Relaxed surfaces of TmZr2Pd9 (P4/mmm)

Miller indices refer to the conventional cell with roughly a = 4.1 Å, c = 12.2 Å. A slab's termination, or an adsorbate's site, needn't be the most stable one. Unless it was free, the lattice is the bulk crystal's, which may come from another functional.

A (001) slab (9 Pd, 1 Tm and 2 Zr atoms), relaxed in r2SCAN with the first 4 atoms held:
12
Lattice="4.0108 0 0 0 4.0108 0 0 0 25.2995" pbc="T T F"
Pd 2.005 0 11.61
Pd 0 2.005 11.61
Zr 0 0 13.635
Pd 2.005 2.005 13.589
Pd 2.005 0 7.705
Pd 0 2.005 7.705
Zr 0 0 9.531
Pd 2.005 2.005 9.615
Pd 2.005 0 15.588
Pd 0 2.005 15.588
Pd 2.005 2.005 17.536
Tm 0 0 17.64

A (113) slab (45 Pd, 5 Tm and 10 Zr atoms), relaxed in r2SCAN:
60
Lattice="5.6721 0 0 2.8361 14.7745 0 0 0 24.6506" pbc="T T F"
Pd 1.404 2.497 7.737
Pd 4.268 2.497 7.737
Pd 5.672 4.907 7.695
Pd 1.427 7.357 7.701
Pd 4.245 7.357 7.701
Pd 2.836 9.903 7.724
Tm 5.672 9.886 7.659
Pd 4.251 12.427 7.729
Pd 7.093 12.427 7.729
Pd 2.836 0.057 7.752
Zr 5.672 0.053 7.839
Zr 2.836 4.955 7.826
Zr 5.672 3.328 9.936
Zr 5.672 13.172 9.926
Pd 1.414 0.861 10.049
Pd 4.258 0.861 10.049
Pd 2.836 3.299 10.022
Pd 1.417 5.732 9.994
Pd 4.255 5.732 9.994
Tm 2.836 8.247 9.965
Pd 5.672 8.267 9.986
Pd 4.264 10.759 10.013
Pd 7.08 10.759 10.013
Pd 2.836 13.202 10.039
Pd 5.672 1.663 12.338
Pd 1.413 4.094 12.307
Pd 4.259 4.094 12.307
Pd 2.836 6.609 12.325
Tm 5.672 6.609 12.325
Pd 4.259 9.123 12.343
Pd 7.085 9.123 12.343
Zr 2.836 11.513 12.288
Pd 5.672 11.554 12.313
Pd 4.254 13.996 12.325
Pd 7.09 13.996 12.325
Zr 2.836 1.705 12.363
Pd 2.836 0.015 14.612
Pd 1.408 2.458 14.638
Pd 4.264 2.458 14.638
Pd 2.836 9.919 14.628
Pd 4.258 12.356 14.602
Pd 7.087 12.356 14.602
Zr 5.672 0.045 14.724
Tm 2.836 4.97 14.685
Pd 5.672 4.95 14.665
Pd 4.255 7.486 14.657
Pd 7.089 7.486 14.657
Zr 5.672 9.889 14.715
Zr 2.836 8.262 16.824
Zr 5.672 13.164 16.811
Pd 1.421 0.79 16.922
Pd 4.251 0.79 16.922
Pd 2.836 3.314 16.927
Pd 1.427 5.86 16.95
Pd 4.245 5.86 16.95
Pd 4.268 10.72 16.913
Pd 7.076 10.72 16.913
Pd 2.836 13.161 16.899
Tm 5.672 3.331 16.992
Pd 5.672 8.31 16.955

A (112) slab (72 Pd, 8 Tm and 16 Zr atoms), relaxed in r2SCAN:
96
Lattice="5.6721 0 0 0 26.6887 0 0 0 25.5684" pbc="T T F"
Tm 2.836 25.368 7.746
Pd 0 25.399 7.793
Pd 1.413 9.494 8.107
Pd 4.259 9.494 8.107
Pd 1.412 22.981 8.16
Pd 4.26 22.981 8.16
Pd 2.836 7.147 8.489
Zr 0 7.264 8.644
Pd 2.836 20.6 8.572
Zr 0 20.65 8.71
Pd 1.431 4.825 8.96
Pd 4.241 4.825 8.96
Pd 1.431 18.244 9.004
Pd 4.241 18.244 9.004
Pd 0 2.444 9.41
Pd 0 15.848 9.387
Zr 2.836 2.465 9.499
Zr 2.836 15.862 9.514
Pd 1.444 0.098 9.727
Pd 4.228 0.098 9.727
Pd 1.435 13.473 9.741
Pd 4.237 13.473 9.741
Tm 0 10.963 10.079
Pd 2.836 10.969 10.119
Tm 0 24.266 10.256
Pd 2.836 24.299 10.264
Pd 1.419 8.453 10.615
Pd 4.253 8.453 10.615
Pd 1.419 21.804 10.711
Pd 4.253 21.804 10.711
Zr 2.836 6.062 10.967
Zr 2.836 19.435 11.032
Pd 0 6.041 11.081
Pd 0 19.413 11.154
Pd 1.416 3.656 11.529
Pd 4.256 3.656 11.529
Pd 1.414 17.017 11.539
Pd 4.258 17.017 11.539
Zr 0 1.211 11.839
Zr 0 14.547 11.767
Pd 2.836 1.247 11.925
Pd 2.836 14.609 11.922
Pd 1.421 12.204 12.293
Pd 4.251 12.204 12.293
Pd 1.423 25.558 12.401
Pd 4.249 25.558 12.401
Pd 0 9.739 12.707
Tm 2.836 9.75 12.696
Tm 2.836 23.05 12.872
Pd 0 23.061 12.862
Pd 1.423 7.242 13.167
Pd 4.249 7.242 13.167
Pd 1.421 20.596 13.275
Pd 4.251 20.596 13.275
Pd 2.836 4.865 13.643
Pd 2.836 18.191 13.646
Zr 0 4.901 13.729
Zr 0 18.253 13.802
Pd 1.416 2.455 14.04
Pd 4.256 2.455 14.04
Pd 1.414 15.783 14.03
Pd 4.258 15.783 14.03
Pd 0 13.387 14.414
Pd 0 0.071 14.487
Zr 2.836 13.365 14.537
Zr 2.836 0.049 14.602
Pd 1.419 10.996 14.857
Pd 4.253 10.996 14.857
Pd 1.419 24.347 14.954
Pd 4.253 24.347 14.954
Tm 0 8.534 15.313
Pd 2.836 8.501 15.305
Pd 2.836 21.831 15.449
Tm 0 21.837 15.489
Pd 1.444 6.014 15.841
Pd 4.228 6.014 15.841
Pd 1.435 19.328 15.827
Pd 4.237 19.328 15.827
Zr 2.836 3.646 16.069
Zr 2.836 16.938 16.055
Pd 0 3.667 16.159
Pd 0 16.953 16.181
Pd 1.431 1.286 16.608
Pd 4.241 1.286 16.608
Pd 1.431 14.557 16.564
Pd 4.241 14.557 16.564
Zr 0 12.15 16.859
Zr 0 25.536 16.925
Pd 2.836 12.2 16.996
Pd 2.836 25.653 17.08
Pd 1.412 9.82 17.409
Pd 4.26 9.82 17.409
Pd 1.413 23.306 17.461
Pd 4.259 23.306 17.461
Pd 0 7.401 17.776
Tm 2.836 7.432 17.822

A (100) slab (27 Pd, 3 Tm and 6 Zr atoms), relaxed in r2SCAN with the first 12 atoms held:
36
Lattice="4.0108 0 0 0 12.0788 0 0 0 25.327" pbc="T T F"
Tm 0 0 11.661
Pd 2.005 2.079 11.661
Zr 0 4.014 11.661
Pd 2.005 6.039 11.661
Zr 0 8.064 11.661
Pd 2.005 10 11.661
Pd 2.005 0 13.666
Pd 0 2.079 13.666
Pd 2.005 4.061 13.666
Pd 0 6.039 13.666
Pd 2.005 8.018 13.666
Pd 0 10 13.666
Tm 0 0 7.587
Pd 2.005 2.109 7.696
Zr 0 4.044 7.728
Pd 2.005 6.039 7.714
Zr 0 8.035 7.728
Pd 2.005 9.969 7.696
Pd 2.005 0 9.581
Pd 0 2.062 9.62
Pd 2.005 4.059 9.648
Pd 0 6.039 9.647
Pd 2.005 8.02 9.648
Pd 0 10.017 9.62
Tm 0 0 15.715
Pd 2.005 2.064 15.682
Pd 2.005 6.039 15.673
Pd 2.005 10.015 15.682
Zr 0 4.013 15.759
Zr 0 8.066 15.759
Pd 2.005 0 17.614
Pd 0 2.056 17.617
Pd 2.005 4.061 17.606
Pd 0 6.039 17.586
Pd 2.005 8.018 17.606
Pd 0 10.023 17.617
